Relaxed surfaces of Zn2Hf6C4HgBi (P21/m)

Miller indices refer to the conventional cell with roughly a = 5.7 Å, b = 3.3 Å, c = 24.1 Å, beta = 94.5°. A slab's termination, or an adsorbate's site, needn't be the most stable one. Unless it was free, the lattice is the bulk crystal's, which may come from another functional.

A (103) slab (6 Bi, 24 C, 36 Hf, 6 Hg and 12 Zn atoms), relaxed in r2SCAN with the first 44 atoms held:
84
Lattice="3.3307 0 0 0 30.6439 0 0 0 31.0455" pbc="T T F"
Hg 2.498 11.36 11.989
Hg 0.833 15.653 12.239
C 2.498 7.485 12.634
Hf 0.833 8.962 12.685
Hf 0.833 5.801 12.765
Hf 0.833 2.641 12.851
C 2.498 4.137 12.88
Zn 2.498 28.604 13.07
Zn 2.498 0.471 13.55
C 2.498 24.721 13.586
Hf 0.833 26.232 13.602
Hf 0.833 23.03 13.708
Hf 0.833 19.862 13.801
C 2.498 21.348 13.828
Bi 0.833 13.322 14.149
Bi 2.498 17.322 14.568
C 0.833 9.296 14.889
Hf 2.498 10.782 14.916
Hf 2.498 7.614 15.009
Hf 2.498 4.412 15.115
C 0.833 5.923 15.131
Zn 0.833 30.173 15.167
Zn 0.833 2.04 15.647
C 0.833 26.507 15.837
Hf 2.498 28.003 15.866
Hf 2.498 21.682 16.031
Hf 2.498 24.843 15.951
C 0.833 23.159 16.083
Hg 2.498 14.991 16.478
Hg 0.833 19.284 16.728
C 2.498 11.115 17.123
Hf 0.833 12.593 17.174
Hf 0.833 6.271 17.34
Hf 0.833 9.432 17.254
C 2.498 7.768 17.369
Zn 2.498 1.591 17.559
Zn 2.498 4.101 18.039
C 2.498 28.351 18.075
Hf 0.833 29.862 18.091
Hf 0.833 26.66 18.197
Hf 0.833 23.492 18.29
C 2.498 24.978 18.317
Bi 0.833 16.953 18.638
Bi 2.498 20.952 19.057
Hg 2.498 7.698 7.357
C 2.498 3.975 8.145
Hf 0.833 5.401 8.188
C 2.498 0.669 8.346
Hf 0.833 2.355 8.388
Hf 0.833 29.925 8.597
Bi 0.833 9.749 9.5
Zn 2.498 28.341 10.25
C 0.833 5.761 10.387
Hf 2.498 7.234 10.448
Hf 2.498 0.967 10.642
C 0.833 2.487 10.603
Hf 2.498 4.091 10.551
Zn 0.833 26.577 10.627
C 0.833 22.862 11.351
Hf 2.498 24.344 11.397
C 0.833 19.526 11.532
Hf 2.498 21.263 11.591
Zn 0.833 29.673 11.614
Hf 2.498 18.141 11.658
Hf 2.498 14.353 19.302
Hf 2.498 11.199 19.377
C 0.833 12.948 19.427
Zn 0.833 2.915 19.453
Hf 2.498 8.119 19.561
C 0.833 9.604 19.616
Zn 0.833 5.847 20.226
Hf 2.498 0.896 20.348
Hf 2.498 28.414 20.404
C 0.833 30.017 20.353
Hf 2.498 25.297 20.521
C 0.833 26.739 20.567
Zn 2.498 4.17 20.925
Hg 0.833 23.025 21.28
Hf 0.833 2.521 22.478
Hf 0.833 30.089 22.576
C 2.498 1.139 22.662
Hf 0.833 27.044 22.768
C 2.498 28.499 22.807
Bi 2.498 24.539 23.7

A (103) slab (10 Bi, 40 C, 60 Hf, 10 Hg and 20 Zn atoms), relaxed in r2SCAN with the first 44 atoms held:
140
Lattice="3.3307 0 0 0 30.6439 0 0 0 40.0234" pbc="T T F"
Hg 2.498 14.991 16.478
Hg 0.833 19.284 16.728
C 2.498 11.115 17.123
Hf 0.833 12.593 17.174
Hf 0.833 6.271 17.34
Hf 0.833 9.432 17.254
C 2.498 7.768 17.369
Zn 2.498 1.591 17.559
Zn 2.498 4.101 18.039
C 2.498 28.351 18.075
Hf 0.833 29.862 18.091
Hf 0.833 26.66 18.197
Hf 0.833 23.492 18.29
C 2.498 24.978 18.317
Bi 0.833 16.953 18.638
Bi 2.498 20.952 19.057
C 0.833 12.927 19.378
Hf 2.498 14.413 19.405
Hf 2.498 11.245 19.498
Hf 2.498 8.043 19.604
C 0.833 9.554 19.62
Zn 0.833 3.16 19.656
Zn 0.833 5.67 20.136
C 0.833 30.137 20.325
Hf 2.498 0.99 20.355
Hf 2.498 28.473 20.44
Hf 2.498 25.312 20.52
C 0.833 26.79 20.572
Hg 2.498 18.621 20.967
Hg 0.833 22.914 21.217
C 2.498 14.746 21.612
Hf 0.833 13.062 21.743
Hf 0.833 16.223 21.663
Hf 0.833 9.902 21.829
C 2.498 11.398 21.858
Zn 2.498 5.221 22.048
Zn 2.498 7.732 22.528
C 2.498 1.338 22.563
Hf 0.833 2.849 22.58
Hf 0.833 30.291 22.686
Hf 0.833 27.123 22.779
C 2.498 28.609 22.806
Bi 0.833 20.583 23.127
Bi 2.498 24.582 23.546
Hg 2.498 7.787 7.334
C 2.498 4.069 8.118
Hf 0.833 5.493 8.163
C 2.498 0.744 8.331
Hf 0.833 2.435 8.362
Hf 0.833 30.004 8.649
Bi 0.833 9.843 9.468
C 0.833 5.871 10.365
Hf 2.498 7.338 10.437
Zn 2.498 28.508 10.402
Hf 2.498 4.2 10.523
Hf 2.498 1.073 10.615
C 0.833 2.598 10.572
Zn 0.833 26.691 10.697
C 0.833 22.914 11.387
Hf 2.498 24.391 11.438
C 0.833 19.603 11.526
Hg 0.833 15.696 11.611
Hf 2.498 18.229 11.574
Hf 2.498 21.318 11.623
Zn 0.833 29.85 11.807
Hg 2.498 11.396 11.972
C 2.498 7.59 12.632
Hf 0.833 9.057 12.682
Hf 0.833 2.757 12.801
Hf 0.833 5.909 12.76
C 2.498 4.274 12.861
Zn 2.498 28.542 13.183
Zn 2.498 0.565 13.487
C 2.498 24.716 13.62
Hf 0.833 26.225 13.633
Hf 0.833 19.847 13.837
C 2.498 21.368 13.842
Hf 0.833 23.037 13.763
Bi 0.833 13.386 14.042
Bi 2.498 17.207 14.348
C 0.833 9.335 14.894
Hf 2.498 10.823 14.929
Hf 2.498 7.664 15.013
Hf 2.498 4.46 15.095
C 0.833 5.969 15.124
Zn 0.833 30.101 15.064
Zn 0.833 2.001 15.575
C 0.833 26.475 15.861
Hf 2.498 27.975 15.886
Hf 2.498 21.66 16.048
Hf 2.498 24.826 15.961
C 0.833 23.15 16.106
C 0.833 16.572 23.837
Hf 2.498 18.074 23.856
Hf 2.498 14.892 23.972
Zn 0.833 6.755 24.145
Hf 2.498 11.683 24.104
C 0.833 13.201 24.098
Zn 0.833 9.286 24.634
C 0.833 3.084 24.816
Hf 2.498 4.581 24.847
Hf 2.498 1.423 24.925
Hf 2.498 28.904 25.028
C 0.833 30.384 25.055
Hg 2.498 22.406 25.56
Hg 0.833 26.499 25.839
C 2.498 18.393 26.067
Hf 0.833 19.901 26.076
Hf 0.833 16.723 26.153
Hf 0.833 13.572 26.293
C 2.498 15.062 26.296
Zn 2.498 8.825 26.583
C 2.498 4.893 27.049
Zn 2.498 11.413 27.029
Hf 0.833 6.43 27.071
Hf 0.833 3.212 27.164
Hf 0.833 0.039 27.259
C 2.498 1.531 27.292
Bi 0.833 24.137 27.91
Bi 2.498 28.148 28.157
Hf 2.498 18.449 28.299
Hf 2.498 21.564 28.317
Zn 0.833 10.16 28.435
C 0.833 20.164 28.368
Hf 2.498 15.375 28.482
C 0.833 16.856 28.535
Zn 0.833 13.031 29.097
C 0.833 6.582 29.327
Hf 2.498 8.111 29.337
Hf 2.498 4.976 29.378
Hf 2.498 1.858 29.495
C 0.833 3.299 29.539
Zn 2.498 11.402 29.958
Hg 0.833 30.238 30.262
Hf 0.833 9.725 31.479
Hf 0.833 6.648 31.553
Hf 0.833 3.602 31.741
C 2.498 8.338 31.651
C 2.498 5.055 31.781
Bi 2.498 1.098 32.678
